Relaxed structures from a DFT study of Co2(CO)8 adsorbed on hydroxylated α-Al2O3(0001), with 15.3 bridging OH per nm²

They can include metastable forms and reference structures, such as a clean host or a free molecule. Learned potentials proposed many of the starting structures, and made any amorphous part.

The free adsorbate (8 C, 2 Co and 8 O atoms), relaxed in r2SCAN+rVV10:
18
pbc="F F F"
Co 0.124 0.961 -0.857
C 1.452 -0.133 -1.269
O 2.333 -0.785 -1.599
C -0.675 0.959 -2.44
O -1.164 1.011 -3.469
C 1.106 2.407 -0.56
O 1.723 3.357 -0.422
C -1.282 1.439 0.105
O -2.198 1.822 0.675
Co -0.123 -0.961 0.857
C -1.399 -1.006 2.088
O -2.199 -1.086 2.898
C 0.945 0.188 1.676
O 1.639 0.874 2.273
C -1.111 -1.494 -0.511
O -1.769 -1.912 -1.349
C 0.964 -2.361 0.912
O 1.633 -3.281 0.993

A slab (49 Al, 8 C, 2 Co, 21 H and 92 O atoms), relaxed in r2SCAN+rVV10 with the first 35 atoms held:
172
Lattice="12.5758 0 0 -6.2879 10.891 0 0 0 28" pbc="T T F"
Al 0.001 0 5
Al 8.085 1.556 5
Al 3.594 3.112 5
Al -0.897 4.668 5
Al 7.187 6.224 5
Al 2.696 7.78 5
Al -1.796 9.335 5
O 11.002 0.59 5.137
O 1.299 1.069 5.137
O 3.871 1.453 5.137
O 6.511 2.146 5.137
O 9.383 2.625 5.137
O -0.621 3.009 5.137
O 2.019 3.702 5.137
O 4.892 4.181 5.137
O 7.464 4.565 5.137
O -2.472 5.258 5.137
O 0.401 5.737 5.137
O 2.972 6.121 5.137
O 5.612 6.814 5.137
O -4.091 7.293 5.137
O -1.519 7.677 5.137
O 1.121 8.369 5.137
O 3.994 8.848 5.137
O 6.565 9.233 5.137
O -3.37 9.925 5.137
O -0.498 10.404 5.137
O 2.074 10.789 5.137
Al 5.391 1.038 6.002
Al 0.899 2.594 6.002
Al 8.984 4.149 6.002
Al 4.492 5.705 6.002
Al 0.001 7.261 6.002
Al -4.49 8.817 6.002
Al 3.594 10.373 6.002
Al 2.696 0.519 6.281
Al 10.78 2.075 6.281
Al 6.289 3.631 6.281
Al 1.797 5.187 6.281
Al -2.694 6.743 6.281
Al 5.39 8.299 6.28
Al 0.899 9.854 6.281
O 4.276 0.066 7.281
O 6.789 0.56 7.279
O 9.597 0.933 7.279
O -0.216 1.621 7.279
O 2.298 2.115 7.277
O 5.107 2.488 7.279
O 7.868 3.177 7.28
O 10.381 3.671 7.278
O 0.615 4.045 7.278
O 3.377 4.733 7.279
O 5.89 5.227 7.276
O 8.7 5.601 7.278
O -1.115 6.289 7.281
O 1.398 6.783 7.279
O 4.207 7.157 7.278
O 6.97 7.845 7.278
O -3.092 8.339 7.277
O -0.284 8.712 7.279
O 2.478 9.4 7.28
O 4.992 9.894 7.277
O -4.774 10.268 7.278
Al 3.595 3.111 8.15
Al 7.187 6.223 8.146
Al -6.287 10.89 8.149
Al 8.086 1.555 8.152
Al -0.897 4.666 8.151
Al 2.696 7.778 8.151
Al -1.795 9.334 8.15
Al 5.388 1.039 8.612
Al 0.897 2.594 8.61
Al 8.979 4.151 8.611
Al 4.488 5.705 8.61
Al -0.003 7.261 8.611
Al -4.494 8.818 8.61
Al 3.59 10.373 8.61
O 8.36 0.121 9.463
O 11.187 0.477 9.463
O 1.113 0.964 9.464
O 3.87 1.675 9.464
O 6.694 2.034 9.473
O 9.195 2.522 9.465
O -0.624 3.232 9.457
O 2.205 3.589 9.464
O 4.705 4.074 9.462
O 7.46 4.787 9.461
O -2.29 5.145 9.472
O 0.211 5.633 9.466
O 2.969 6.344 9.463
O 5.795 6.705 9.46
O 8.298 7.189 9.46
O -1.521 7.899 9.466
O 1.303 8.258 9.469
O 3.805 8.744 9.466
O 6.564 9.456 9.462
O -3.186 9.813 9.467
O -0.684 10.3 9.467
Al 2.696 0.517 10.386
Al 10.781 2.074 10.379
Al 6.288 3.629 10.39
Al 1.797 5.184 10.385
Al -2.697 6.738 10.388
Al 5.389 8.297 10.384
Al 0.9 9.854 10.385
Al 12.554 0.02 10.718
Al 8.066 1.579 10.726
Al 3.572 3.132 10.72
Al -0.919 4.687 10.724
Al 7.161 6.243 10.71
Al 2.67 7.798 10.723
Al -1.819 9.354 10.721
O 6.944 0.443 11.617
O 9.609 1.097 11.56
O -0.42 1.542 11.622
O 2.448 1.998 11.61
H 0.334 2.156 11.639
O 5.111 2.659 11.575
O 7.665 3.1 11.637
O -2.037 3.552 11.613
O 0.626 4.205 11.554
O 3.171 4.653 11.625
O 6.026 5.117 11.588
H 3.925 5.267 11.644
O 8.696 5.769 11.568
O -1.322 6.206 11.641
O 1.545 6.665 11.609
O 4.212 7.325 11.567
O 6.763 7.762 11.626
O -2.947 8.222 11.606
H 7.515 8.377 11.648
O -0.279 8.881 11.571
O 2.273 9.322 11.629
O 5.143 9.778 11.61
H 3.028 9.934 11.644
O -4.77 10.435 11.568
O -2.219 10.875 11.63
H 4.821 0.6 11.653
H 8.413 3.722 11.652
H -0.568 6.82 11.654
H 7.363 0.144 12.428
H 2.855 1.712 12.432
H -1.621 3.232 12.416
H 6.374 4.859 12.443
H 1.929 6.371 12.439
H -2.565 7.944 12.442
H 5.549 9.489 12.43
H 9.8 1.345 12.464
H 5.264 2.95 12.475
H 0.809 4.434 12.464
H 8.811 6.115 12.453
H 4.377 7.59 12.471
H -0.12 9.165 12.471
H -4.609 10.709 12.47
O 10.27 2.346 14.418
O 6.218 4.074 14.537
O -3.616 6.68 14.463
O 0.42 4.949 14.558
C 9.624 2.963 15.135
C 7.155 3.989 15.185
C -0.518 5.016 15.205
C -2.981 6.044 15.175
Co 8.534 3.759 16.273
Co -1.9 5.219 16.298
C 8.328 2.359 17.341
C -1.695 6.589 17.405
C -1.5 3.937 17.453
C 8.129 5.009 17.461
O 8.142 1.444 17.997
O -1.51 7.484 18.088
O -1.179 3.142 18.211
O 7.803 5.782 18.239

A slab (49 Al, 8 C, 2 Co, 21 H and 92 O atoms), relaxed in r2SCAN+rVV10 with the first 35 atoms held:
172
Lattice="12.5758 0 0 -6.2879 10.891 0 0 0 28" pbc="T T F"
Al 0.001 0 5
Al 8.085 1.556 5
Al 3.594 3.112 5
Al -0.897 4.668 5
Al 7.187 6.224 5
Al 2.696 7.78 5
Al -1.796 9.335 5
O 11.002 0.59 5.137
O 1.299 1.069 5.137
O 3.871 1.453 5.137
O 6.511 2.146 5.137
O 9.383 2.625 5.137
O -0.621 3.009 5.137
O 2.019 3.702 5.137
O 4.892 4.181 5.137
O 7.464 4.565 5.137
O -2.472 5.258 5.137
O 0.401 5.737 5.137
O 2.972 6.121 5.137
O 5.612 6.814 5.137
O -4.091 7.293 5.137
O -1.519 7.677 5.137
O 1.121 8.369 5.137
O 3.994 8.848 5.137
O 6.565 9.233 5.137
O -3.37 9.925 5.137
O -0.498 10.404 5.137
O 2.074 10.789 5.137
Al 5.391 1.038 6.002
Al 0.899 2.594 6.002
Al 8.984 4.149 6.002
Al 4.492 5.705 6.002
Al 0.001 7.261 6.002
Al -4.49 8.817 6.002
Al 3.594 10.373 6.002
Al 2.696 0.519 6.281
Al 10.78 2.075 6.28
Al 6.289 3.631 6.281
Al 1.797 5.187 6.281
Al -2.694 6.742 6.281
Al 5.39 8.298 6.281
Al 0.899 9.854 6.281
O 4.275 0.065 7.282
O 6.788 0.558 7.278
O 9.597 0.933 7.279
O -0.216 1.622 7.279
O 2.298 2.115 7.278
O 5.106 2.489 7.279
O 7.868 3.177 7.28
O 10.381 3.671 7.278
O 0.615 4.045 7.279
O 3.377 4.733 7.281
O 5.89 5.227 7.278
O 8.699 5.601 7.279
O -1.115 6.289 7.281
O 1.399 6.782 7.279
O 4.208 7.156 7.28
O 6.97 7.845 7.281
O -3.093 8.339 7.279
O -0.283 8.712 7.279
O 2.479 9.4 7.281
O 4.993 9.894 7.278
O -4.774 10.268 7.279
Al 0.001 0 8.148
Al 8.086 1.554 8.151
Al 3.595 3.111 8.15
Al -0.898 4.666 8.152
Al 7.187 6.222 8.152
Al 2.696 7.778 8.152
Al -1.794 9.333 8.151
Al 5.388 1.038 8.611
Al 0.895 2.597 8.611
Al 8.98 4.15 8.611
Al 4.489 5.707 8.612
Al -0.002 7.261 8.612
Al -4.494 8.816 8.612
Al 3.59 10.372 8.612
O 8.359 0.12 9.463
O 11.185 0.478 9.465
O 1.112 0.968 9.463
O 3.87 1.675 9.465
O 6.695 2.034 9.465
O 9.196 2.52 9.466
O -0.625 3.231 9.462
O 2.204 3.588 9.469
O 4.705 4.076 9.465
O 7.461 4.788 9.463
O -2.289 5.144 9.468
O 0.213 5.631 9.466
O 2.97 6.344 9.465
O 5.796 6.702 9.469
O 8.298 7.187 9.465
O -1.522 7.9 9.462
O 1.305 8.257 9.468
O 3.807 8.743 9.467
O 6.566 9.457 9.467
O -3.19 9.814 9.473
O -0.687 10.299 9.469
Al 2.694 0.518 10.38
Al 10.778 2.073 10.387
Al 6.29 3.63 10.386
Al 1.797 5.185 10.389
Al -2.694 6.739 10.386
Al 5.391 8.297 10.39
Al 0.9 9.852 10.388
Al 12.55 0.019 10.714
Al 8.061 1.576 10.722
Al 3.574 3.136 10.721
Al -0.921 4.686 10.724
Al 7.164 6.244 10.724
Al 2.673 7.799 10.725
Al -1.819 9.351 10.723
O 6.93 0.445 11.602
H 4.835 0.589 11.638
O 9.601 1.098 11.567
O -0.424 1.54 11.624
O 2.461 1.996 11.621
H 0.316 2.169 11.642
O 5.115 2.655 11.565
O 7.66 3.096 11.628
O -2.044 3.553 11.611
O 0.623 4.205 11.559
O 3.169 4.652 11.631
O 6.038 5.111 11.608
O 8.704 5.767 11.569
O -1.322 6.208 11.627
O 1.545 6.666 11.609
H -0.568 6.821 11.649
O 4.214 7.323 11.57
O 6.762 7.765 11.63
O -2.947 8.221 11.599
O -0.277 8.876 11.567
O 2.269 9.32 11.629
O 5.141 9.78 11.609
O -4.776 10.454 11.587
O -2.216 10.874 11.638
H 8.412 3.711 11.653
H 3.922 5.268 11.655
H 7.518 8.375 11.667
H 3.019 9.937 11.655
H 7.298 0.18 12.448
H 2.913 1.684 12.409
H -1.654 3.274 12.443
H 6.426 4.831 12.44
H 1.928 6.379 12.441
H -2.575 7.932 12.435
H 5.536 9.497 12.437
H 9.77 1.352 12.474
H 5.304 2.904 12.469
H 0.795 4.415 12.476
H 8.869 6.023 12.476
H 4.383 7.575 12.477
H -0.091 9.114 12.474
H -4.673 10.851 12.453
O 5.303 1.104 14.348
O 0.759 2.686 14.308
O -3.945 8.833 14.349
C 4.236 0.926 14.704
C 1.474 1.881 14.68
C -3.854 9.917 14.685
Co 2.592 0.677 15.381
C 1.26 0.084 16.654
O 6.443 10.612 16.67
C 3.16 1.873 16.781
O 3.582 2.95 16.912
Co 2.751 0.317 17.857
C -3.707 9.466 18.236
C 4.461 0.373 18.39
O -3.822 8.363 18.496
O 5.541 0.414 18.747
C 1.817 1.202 19.084
O 1.237 1.737 19.906

A slab (49 Al, 8 C, 2 Co, 21 H and 92 O atoms), relaxed in r2SCAN+rVV10 with the first 35 atoms held:
172
Lattice="12.5758 0 0 -6.2879 10.891 0 0 0 28" pbc="T T F"
Al 0.001 0 5
Al 8.085 1.556 5
Al 3.594 3.112 5
Al -0.897 4.668 5
Al 7.187 6.224 5
Al 2.696 7.78 5
Al -1.796 9.335 5
O 11.002 0.59 5.137
O 1.299 1.069 5.137
O 3.871 1.453 5.137
O 6.511 2.146 5.137
O 9.383 2.625 5.137
O -0.621 3.009 5.137
O 2.019 3.702 5.137
O 4.892 4.181 5.137
O 7.464 4.565 5.137
O -2.472 5.258 5.137
O 0.401 5.737 5.137
O 2.972 6.121 5.137
O 5.612 6.814 5.137
O -4.091 7.293 5.137
O -1.519 7.677 5.137
O 1.121 8.369 5.137
O 3.994 8.848 5.137
O 6.565 9.233 5.137
O -3.37 9.925 5.137
O -0.498 10.404 5.137
O 2.074 10.789 5.137
Al 5.391 1.038 6.002
Al 0.899 2.594 6.002
Al 8.984 4.149 6.002
Al 4.492 5.705 6.002
Al 0.001 7.261 6.002
Al -4.49 8.817 6.002
Al 3.594 10.373 6.002
Al 2.696 0.519 6.282
Al 10.779 2.074 6.28
Al 6.289 3.631 6.281
Al 1.798 5.187 6.281
Al -2.694 6.744 6.281
Al 5.391 8.299 6.281
Al 0.898 9.854 6.28
O 4.275 0.066 7.281
O 6.787 0.558 7.275
O 9.595 0.932 7.277
O -0.216 1.622 7.282
O 2.296 2.115 7.28
O 5.105 2.489 7.278
O 7.868 3.179 7.277
O 10.383 3.669 7.279
O 0.613 4.044 7.282
O 3.378 4.733 7.28
O 5.893 5.23 7.278
O 8.702 5.602 7.278
O -1.112 6.287 7.283
O 1.399 6.779 7.281
O 4.209 7.156 7.277
O 6.971 7.848 7.281
O -3.092 8.341 7.279
O -0.283 8.71 7.279
O 2.477 9.398 7.279
O 4.991 9.893 7.278
O -4.776 10.272 7.281
Al 8.082 1.554 8.148
Al -0.899 4.664 8.149
Al 3.595 3.11 8.153
Al 7.192 6.228 8.153
Al 2.698 7.777 8.15
Al -1.796 9.335 8.153
Al 6.286 10.89 8.152
Al 5.385 1.037 8.613
Al 0.896 2.593 8.609
Al 8.98 4.152 8.607
Al 4.498 5.708 8.609
Al -0.003 7.258 8.613
Al -4.491 8.824 8.618
Al 3.585 10.37 8.611
O 8.353 0.116 9.46
O 11.181 0.479 9.459
O 1.104 0.977 9.483
O 3.87 1.675 9.468
O 6.697 2.036 9.456
O 9.187 2.518 9.457
O -0.624 3.223 9.477
O 2.204 3.591 9.468
O 4.714 4.077 9.458
O 7.469 4.795 9.46
O -2.284 5.144 9.464
O 0.221 5.621 9.476
O 2.977 6.344 9.46
O 5.799 6.707 9.468
O 8.302 7.19 9.465
O -1.521 7.897 9.463
O 1.303 8.249 9.47
O 3.803 8.74 9.463
O 6.568 9.463 9.47
O -3.192 9.822 9.476
O -0.685 10.296 9.464
Al 2.691 0.534 10.422
Al 10.744 2.058 10.376
Al 6.306 3.642 10.382
Al 1.82 5.181 10.368
Al -2.69 6.739 10.393
Al 5.389 8.302 10.392
Al 0.895 9.847 10.387
Al 12.552 0.024 10.723
Al 8.038 1.572 10.72
Al 3.624 3.122 10.726
Al -0.919 4.675 10.713
Al 7.169 6.256 10.727
Al 2.67 7.795 10.723
Al -1.823 9.36 10.722
O 5.162 2.655 11.532
O 6.922 0.436 11.608
O 9.57 1.087 11.557
O 7.671 3.104 11.62
O 10.511 3.557 11.589
H 8.435 3.705 11.637
O 0.628 4.146 11.601
O 3.181 4.647 11.614
O 6.041 5.12 11.601
H 3.93 5.266 11.649
O 8.708 5.774 11.573
O -1.308 6.189 11.631
O 1.552 6.637 11.611
O 4.21 7.323 11.573
O 6.759 7.773 11.631
O -2.945 8.22 11.593
O -0.281 8.869 11.566
O 2.264 9.313 11.629
O 5.122 9.784 11.579
H 3.019 9.925 11.645
O -4.784 10.485 11.614
O -2.225 10.874 11.628
H 4.804 0.61 11.665
O -0.509 1.514 11.654
O 2.518 2.019 11.659
H 0.088 2.263 11.742
H 1.72 2.56 11.706
H -0.568 6.82 11.655
H 7.506 8.394 11.678
H 7.32 0.16 12.437
H 6.413 4.827 12.435
H 1.975 6.359 12.427
H 5.455 9.544 12.445
H 1.68 0.005 12.464
H 9.772 1.312 12.464
H 5.327 2.801 12.461
H -1.773 3.316 12.47
H 0.742 4.517 12.479
H 8.866 6.042 12.478
H 4.388 7.586 12.476
H -2.61 7.969 12.456
H -0.107 9.123 12.471
O 4.901 1.49 14.182
O 0.637 2.522 14.35
O -3.605 8.654 14.508
O 5.505 9.743 14.531
C 3.916 1.101 14.6
C 1.342 1.714 14.743
C -3.71 9.74 14.847
Co 2.491 0.531 15.441
C 6.042 10.1 15.476
C 3.215 0.932 17.01
Co -5.781 10.584 17.005
C 0.42 1.395 17.526
C -4.567 9.479 17.7
O 0.327 2.479 17.874
O 3.728 1.212 17.993
C 5.478 10.043 18.017
O -3.818 8.746 18.154
O 4.616 9.689 18.675

A slab (49 Al, 8 C, 2 Co, 21 H and 92 O atoms), relaxed in r2SCAN+rVV10 with the first 35 atoms held:
172
Lattice="12.5758 0 0 -6.2879 10.891 0 0 0 28" pbc="T T F"
Al 0.001 0 5
Al 8.085 1.556 5
Al 3.594 3.112 5
Al -0.897 4.668 5
Al 7.187 6.224 5
Al 2.696 7.78 5
Al -1.796 9.335 5
O 11.002 0.59 5.137
O 1.299 1.069 5.137
O 3.871 1.453 5.137
O 6.511 2.146 5.137
O 9.383 2.625 5.137
O -0.621 3.009 5.137
O 2.019 3.702 5.137
O 4.892 4.181 5.137
O 7.464 4.565 5.137
O -2.472 5.258 5.137
O 0.401 5.737 5.137
O 2.972 6.121 5.137
O 5.612 6.814 5.137
O -4.091 7.293 5.137
O -1.519 7.677 5.137
O 1.121 8.369 5.137
O 3.994 8.848 5.137
O 6.565 9.233 5.137
O -3.37 9.925 5.137
O -0.498 10.404 5.137
O 2.074 10.789 5.137
Al 5.391 1.038 6.002
Al 0.899 2.594 6.002
Al 8.984 4.149 6.002
Al 4.492 5.705 6.002
Al 0.001 7.261 6.002
Al -4.49 8.817 6.002
Al 3.594 10.373 6.002
Al 2.696 0.519 6.281
Al 10.78 2.075 6.281
Al 6.289 3.631 6.281
Al 1.797 5.187 6.281
Al -2.694 6.743 6.28
Al 5.39 8.299 6.281
Al 0.899 9.854 6.281
O 4.275 0.066 7.281
O 6.788 0.559 7.279
O 9.597 0.933 7.279
O -0.216 1.621 7.28
O 2.298 2.115 7.278
O 5.106 2.489 7.279
O 7.868 3.177 7.281
O 10.381 3.671 7.278
O 0.615 4.045 7.279
O 3.377 4.733 7.281
O 5.89 5.227 7.277
O 8.7 5.601 7.279
O -1.115 6.288 7.281
O 1.399 6.782 7.279
O 4.207 7.156 7.279
O 6.97 7.846 7.279
O -3.092 8.34 7.277
O -0.283 8.712 7.279
O 2.479 9.401 7.281
O 4.992 9.894 7.278
O -4.775 10.268 7.28
Al 7.187 6.223 8.147
Al 0.001 -0.001 8.15
Al 8.085 1.554 8.153
Al 3.594 3.111 8.152
Al -0.896 4.666 8.151
Al 2.696 7.778 8.152
Al -1.795 9.334 8.15
Al 5.387 1.039 8.613
Al 0.896 2.594 8.612
Al 8.979 4.149 8.611
Al 4.488 5.706 8.612
Al -0.001 7.262 8.611
Al -4.495 8.82 8.61
Al 3.59 10.373 8.612
O 8.36 0.121 9.464
O 11.185 0.478 9.467
O 1.112 0.965 9.466
O 3.869 1.676 9.465
O 6.694 2.035 9.47
O 9.196 2.521 9.468
O -0.624 3.232 9.462
O 2.203 3.59 9.468
O 4.705 4.075 9.465
O 7.463 4.789 9.463
O -2.29 5.144 9.47
O 0.212 5.632 9.466
O 2.97 6.344 9.465
O 5.796 6.704 9.464
O 8.298 7.191 9.462
O -1.522 7.9 9.46
O 1.305 8.258 9.467
O 3.807 8.744 9.467
O 6.563 9.456 9.463
O -3.188 9.812 9.472
O -0.686 10.3 9.466
Al 2.696 0.519 10.388
Al 10.78 2.073 10.385
Al 6.289 3.63 10.391
Al 1.796 5.185 10.389
Al -2.694 6.741 10.375
Al 5.39 8.297 10.389
Al 0.899 9.853 10.388
Al 12.553 0.018 10.72
Al 8.062 1.577 10.725
Al 3.571 3.133 10.723
Al -0.922 4.686 10.723
Al 7.163 6.242 10.713
Al 2.672 7.8 10.723
Al -1.82 9.357 10.722
O 6.937 0.444 11.61
O 9.605 1.099 11.568
O -0.42 1.54 11.628
O 2.446 1.999 11.612
H 0.334 2.154 11.646
O 5.111 2.656 11.572
O 7.661 3.098 11.633
O -2.039 3.551 11.62
O 0.622 4.211 11.563
O 3.17 4.655 11.629
O 6.035 5.113 11.597
H 3.924 5.269 11.648
O 8.707 5.772 11.567
O -1.32 6.212 11.628
O 1.545 6.668 11.61
H -0.557 6.816 11.642
O 4.213 7.324 11.57
O 6.767 7.76 11.627
O -2.929 8.215 11.627
H 7.51 8.386 11.65
O -0.275 8.878 11.558
O 2.272 9.321 11.63
O 5.143 9.777 11.61
H 3.025 9.936 11.65
O -4.768 10.433 11.568
O -2.22 10.877 11.633
H 4.823 0.598 11.654
H 8.409 3.717 11.663
H 7.327 0.151 12.437
H 2.849 1.713 12.435
H -1.61 3.252 12.425
H 6.408 4.861 12.444
H 8.833 6.129 12.445
H 1.933 6.379 12.439
H -2.443 7.894 12.39
H 5.533 9.509 12.445
H 9.774 1.362 12.472
H 5.281 2.925 12.474
H 0.778 4.449 12.476
H 4.38 7.592 12.473
H -0.11 9.098 12.474
H -4.623 10.711 12.471
O -0.751 4.652 14.418
O 7.374 5.567 14.404
O -1.371 8.274 14.425
O 6.884 9.313 14.429
C -1.593 5.103 15.04
C 8.3 5.67 15.07
C -2.286 8.149 15.104
C -4.905 8.792 15.072
Co -2.872 5.668 16.145
Co -3.685 8.132 16.183
C 9.098 4.371 17.182
C 7.792 7.351 17.332
C -3.064 9.358 17.298
C -1.838 6.42 17.368
O 8.74 3.5 17.827
O -2.695 10.182 17.996
O 7.057 6.912 18.091
O -1.139 6.83 18.176
